Relaxed surfaces of SrCaMgP2 (Cmc21)

Miller indices refer to the conventional cell with roughly a = 4.3 Å, b = 16.6 Å, c = 7.1 Å. A slab's termination, or an adsorbate's site, needn't be the most stable one. Unless it was free, the lattice is the bulk crystal's, which may come from another functional.

A (001) slab (4 Ca, 4 Mg, 8 P and 4 Sr atoms), relaxed in r2SCAN+rVV10 with the first 8 atoms held:
20
Lattice="4.2635 0 0 -2.1317 8.2881 0 0 0 28.2156" pbc="T T F"
P 2.132 5.498 11.844
P 2.132 0.943 12.103
Sr 0 3.318 12.243
Ca 2.132 7.786 13.548
Mg 2.132 1.579 14.667
P 0 2.79 15.327
P 0 7.345 15.587
Sr 2.132 4.97 15.727
Mg 2.132 1.626 8.033
P 0 2.896 8.606
Sr 2.132 5.131 8.628
P 0 7.4 8.664
Ca 0 0.459 10.052
Mg 0 6.687 11.142
Ca 0 0.448 16.969
Mg 0 6.721 18.113
P 2.132 5.514 18.834
Sr 0 3.292 18.949
P 2.132 0.882 19.213
Ca 2.132 7.834 20.455

A (130) slab (8 Ca, 8 Mg, 16 P and 8 Sr atoms), relaxed in r2SCAN+rVV10:
40
Lattice="6.9672 0 0 0 10.4686 0 0 0 28.2886" pbc="T T F"
Ca 1.104 8.08 7.908
Mg 2.366 5.193 8.355
P 6.849 5.682 8.527
Sr 6.932 2.569 8.821
P 3.112 2.956 9.046
P 6.599 10.061 9.069
Sr 3.562 0.013 9.524
P 3.236 7.293 9.61
Mg 5.754 7.762 9.866
Ca 4.772 4.826 10.478
Ca 1.222 5.649 11.162
Mg 2.394 2.686 11.48
P 6.788 3.157 11.89
Sr 6.951 10.409 12.083
P 6.422 7.414 12.428
P 3.053 0.411 12.451
Sr 3.433 7.847 12.821
P 3.296 4.664 13.043
Mg 5.84 5.159 13.429
Ca 4.759 2.206 13.841
Ca 1.276 3.003 14.448
Mg 2.356 0.05 14.86
P 6.779 0.545 15.246
Sr 6.917 7.83 15.468
P 6.536 4.798 15.838
P 2.939 8.263 15.86
Sr 3.468 5.268 16.206
P 3.305 2.052 16.399
Mg 5.878 2.523 16.808
Ca 4.706 10.028 17.127
Ca 1.288 0.383 17.81
Mg 2.27 7.916 18.423
P 6.719 8.384 18.679
Sr 0.078 5.196 18.764
P 6.595 2.253 19.243
P 3.115 5.617 19.219
Sr 3.449 2.64 19.467
P 3.365 9.996 19.762
Mg 5.85 0.016 19.934
Ca 4.587 7.597 20.38

A (001) slab (8 Ca, 8 Mg, 16 P and 8 Sr atoms), relaxed in r2SCAN+rVV10 with the first 18 atoms held:
40
Lattice="8.5579 0 0 2.124 8.2581 0 0 0 29.3344" pbc="T T F"
Mg 7.56 2.458 12.302
Mg 8.622 6.587 12.302
P 5.856 0.695 12.963
P 6.918 4.824 12.963
P 1.444 1.83 13.222
P 2.506 5.959 13.222
Sr 4.275 3.303 13.362
Sr 5.337 7.432 13.362
Ca 8.072 0.125 14.667
Ca 9.134 4.254 14.667
Mg 2.06 1.671 15.786
Mg 3.122 5.8 15.786
P 3.764 3.434 16.446
P 4.826 7.563 16.446
P 8.176 2.299 16.706
P 9.238 6.428 16.706
Sr 5.344 0.827 16.846
Sr 6.406 4.956 16.846
Ca 9.518 4.152 8.021
P 3.589 3.494 9.098
Mg 3.217 5.98 9.222
Mg 2.087 1.498 9.28
P 9.256 6.369 9.643
P 8.226 2.34 9.655
Sr 5.505 0.784 9.801
P 4.978 7.535 9.895
Sr 6.418 4.91 9.984
Ca 1.539 4.017 11.306
Ca 2.522 8.153 11.308
Ca 2.489 8.16 18.148
Ca 1.517 4.015 18.246
Mg 7.636 2.54 19.455
Mg 8.653 6.465 19.505
P 6.776 4.846 19.77
P 5.961 0.674 19.932
Sr 5.325 7.44 19.992
P 1.496 1.759 20.133
P 2.571 6.012 20.156
Sr 4.216 3.339 20.313
Ca 8.308 0.081 21.483

A (010) slab (4 Ca, 4 Mg, 8 P and 4 Sr atoms), relaxed in r2SCAN+rVV10:
20
Lattice="4.2635 0 0 0 6.9672 0 0 0 30.3242" pbc="T T F"
Sr 0 0.013 7.964
P 0 2.975 8.265
Mg 2.132 2.452 9.355
P 2.132 6.759 10.041
Ca 0 4.661 10.539
Ca 0 1.295 11.489
P 2.132 3.284 12.001
Mg 2.132 5.84 12.597
P 0 6.531 13.776
Sr 0 3.442 14.355
Sr 2.132 6.926 15.969
P 2.132 3.047 16.549
Mg 0 2.356 17.727
P 0 6.768 18.324
Ca 2.132 4.778 18.835
Ca 2.132 1.177 19.785
P 0 3.276 20.284
Mg 0 5.935 20.97
P 2.132 6.459 22.059
Sr 2.132 3.496 22.36

A (011) slab (8 Ca, 8 Mg, 16 P and 8 Sr atoms), relaxed in r2SCAN+rVV10 with the first 15 atoms held:
40
Lattice="4.2635 0 0 0 17.9809 0 0 0 28.0819" pbc="T T F"
P 0 11.137 11.703
Mg 0 8.456 11.832
P 2.132 0.408 12.433
P 2.132 7.595 12.91
Ca 0 2.3 13.206
Sr 0 16.253 13.483
Ca 2.132 10.365 13.595
Mg 0 12.716 13.82
P 2.132 14.089 13.959
Sr 0 5.74 14.123
P 2.132 3.496 14.914
Mg 2.132 0.815 15.043
P 0 10.748 15.645
P 0 17.935 16.121
Ca 2.132 12.64 16.417
Sr 0 2.61 7.9
P 2.132 0.793 8.523
Mg 2.132 16.179 8.845
P 0 7.95 9.336
Ca 2.132 9.691 9.777
P 0 15.251 9.826
Sr 2.132 6.067 10.251
Ca 0 0.028 10.398
Mg 2.132 2.372 10.65
P 0 3.697 10.688
Sr 2.132 13.374 10.986
Ca 0 2.81 16.753
Sr 2.132 8.664 16.781
Mg 2.132 5.097 16.979
P 0 6.38 17.135
Sr 2.132 16.057 17.217
Mg 0 11.051 18.274
P 0 13.866 18.259
P 2.132 3.312 18.992
P 2.132 10.415 19.247
Ca 0 5.066 19.538
Sr 0 1.035 19.735
Ca 2.132 13.004 19.926
Mg 0 15.72 19.978
P 2.132 16.925 20.231
